Relaxed surfaces of MnFeAs (P4/nmm)

Miller indices refer to the conventional cell with roughly a = 3.8 Å, c = 6.0 Å. A slab's termination, or an adsorbate's site, needn't be the most stable one. Unless it was free, the lattice is the bulk crystal's, which may come from another functional.

A (001) slab (4 As, 4 Fe and 4 Mn atoms, net moment 10 μB), relaxed in RPBE:
12
Lattice="3.6938 0 0 0 3.6938 0 0 0 25.0433" pbc="T T F"
Mn 0.923 0.923 7.848
As 2.77 2.77 7.886
Fe 2.77 0.923 9.79
Fe 0.923 2.77 9.79
As 0.923 0.923 11.481
Mn 2.77 2.77 11.992
Mn 0.923 0.923 13.957
As 2.77 2.77 14.473
Fe 2.77 0.923 16.183
Fe 0.923 2.77 16.183
As 0.923 0.923 18.048
Mn 2.77 2.77 18.172

A (001) slab with C added as an adsorbate (16 As, 1 C, 16 Fe and 16 Mn atoms, net moment 35.6 μB), relaxed in RPBE with the first 24 atoms held:
49
Lattice="7.3876 0 0 0 7.3876 0 0 0 25.0433" pbc="T T F"
Mn 0.923 0.923 6.598
Mn 4.617 0.923 6.598
As 2.77 2.77 6.636
As 6.464 2.77 6.636
Mn 0.923 4.617 6.598
Mn 4.617 4.617 6.598
As 2.77 6.464 6.636
As 6.464 6.464 6.636
Fe 2.77 0.923 8.54
Fe 6.464 0.923 8.54
Fe 0.923 2.77 8.54
Fe 4.617 2.77 8.54
Fe 2.77 4.617 8.54
Fe 6.464 4.617 8.54
Fe 0.923 6.464 8.54
Fe 4.617 6.464 8.54
As 0.923 0.923 10.231
As 4.617 0.923 10.231
As 0.923 4.617 10.231
As 4.617 4.617 10.231
Mn 2.77 2.77 10.742
Mn 6.464 2.77 10.742
Mn 2.77 6.464 10.742
Mn 6.464 6.464 10.742
Mn 0.9 0.923 12.707
Mn 4.64 0.923 12.707
Mn 0.924 4.617 12.702
Mn 4.617 4.617 12.702
As 2.77 2.763 13.199
As 6.464 2.758 13.232
As 2.77 6.471 13.199
As 6.464 6.476 13.232
Fe 2.77 4.617 14.845
Fe 2.77 0.923 14.871
Fe 0.933 2.747 14.926
Fe 4.607 2.747 14.926
Fe 6.464 4.617 14.869
Fe 0.933 6.487 14.926
Fe 4.607 6.487 14.926
Fe 6.464 0.923 15.041
Mn 6.464 2.831 16.838
Mn 2.77 2.964 16.805
As 0.879 4.617 16.779
As 4.661 4.617 16.779
Mn 2.77 6.27 16.805
Mn 6.464 6.403 16.838
As 1.182 0.923 16.938
As 4.359 0.923 16.938
C 6.464 0.923 17.073

A (001) slab with O added as an adsorbate (16 As, 16 Fe, 16 Mn and 1 O atoms, net moment 38.4 μB), relaxed in RPBE with the first 24 atoms held:
49
Lattice="7.3876 0 0 0 7.3876 0 0 0 25.0433" pbc="T T F"
Mn 0.923 0.923 6.598
Mn 4.617 0.923 6.598
As 2.77 2.77 6.636
As 6.464 2.77 6.636
Mn 0.923 4.617 6.598
Mn 4.617 4.617 6.598
As 2.77 6.464 6.636
As 6.464 6.464 6.636
Fe 2.77 0.923 8.54
Fe 6.464 0.923 8.54
Fe 0.923 2.77 8.54
Fe 4.617 2.77 8.54
Fe 2.77 4.617 8.54
Fe 6.464 4.617 8.54
Fe 0.923 6.464 8.54
Fe 4.617 6.464 8.54
As 0.923 0.923 10.231
As 4.617 0.923 10.231
As 0.923 4.617 10.231
As 4.617 4.617 10.231
Mn 2.77 2.77 10.742
Mn 6.464 2.77 10.742
Mn 2.77 6.464 10.742
Mn 6.464 6.464 10.742
Mn 0.924 0.935 12.709
Mn 4.605 0.936 12.709
Mn 0.923 4.618 12.709
Mn 4.606 4.617 12.709
As 2.764 2.777 13.242
As 6.458 2.777 13.218
As 2.764 6.47 13.218
As 6.457 6.471 13.214
Fe 6.456 0.937 14.924
Fe 6.456 4.62 14.924
Fe 0.921 6.472 14.924
Fe 4.604 6.472 14.924
Fe 2.762 0.93 14.951
Fe 0.915 2.779 14.95
Fe 4.611 2.779 14.951
Fe 2.762 4.626 14.95
As 0.931 0.95 16.77
As 4.591 0.95 16.77
As 0.931 4.61 16.77
As 4.591 4.61 16.77
Mn 6.455 2.779 16.925
Mn 2.761 6.473 16.925
Mn 6.455 6.473 16.905
Mn 2.759 2.781 17.303
O 2.759 2.781 18.935

A (001) slab (16 As, 16 Fe and 16 Mn atoms, net moment 39.4 μB), relaxed in RPBE with the first 24 atoms held:
48
Lattice="7.3876 0 0 0 7.3876 0 0 0 25.0433" pbc="T T F"
Mn 0.923 0.923 6.598
Mn 4.617 0.923 6.598
As 2.77 2.77 6.636
As 6.464 2.77 6.636
Mn 0.923 4.617 6.598
Mn 4.617 4.617 6.598
As 2.77 6.464 6.636
As 6.464 6.464 6.636
Fe 2.77 0.923 8.54
Fe 6.464 0.923 8.54
Fe 0.923 2.77 8.54
Fe 4.617 2.77 8.54
Fe 2.77 4.617 8.54
Fe 6.464 4.617 8.54
Fe 0.923 6.464 8.54
Fe 4.617 6.464 8.54
As 0.923 0.923 10.231
As 4.617 0.923 10.231
As 0.923 4.617 10.231
As 4.617 4.617 10.231
Mn 2.77 2.77 10.742
Mn 6.464 2.77 10.742
Mn 2.77 6.464 10.742
Mn 6.464 6.464 10.742
Mn 0.925 0.926 12.717
Mn 4.615 0.926 12.717
Mn 0.925 4.616 12.717
Mn 4.615 4.616 12.717
As 2.77 2.771 13.225
As 6.464 2.771 13.225
As 2.77 6.465 13.225
As 6.464 6.465 13.226
Fe 2.771 0.921 14.935
Fe 6.464 0.921 14.939
Fe 0.921 2.77 14.935
Fe 4.62 2.77 14.935
Fe 2.771 4.62 14.935
Fe 6.464 4.62 14.939
Fe 0.921 6.465 14.939
Fe 4.62 6.465 14.939
As 0.924 0.924 16.8
As 4.617 0.924 16.8
As 0.924 4.616 16.799
As 4.617 4.616 16.8
Mn 2.771 2.77 16.921
Mn 6.465 2.77 16.922
Mn 2.771 6.464 16.922
Mn 6.464 6.464 16.927
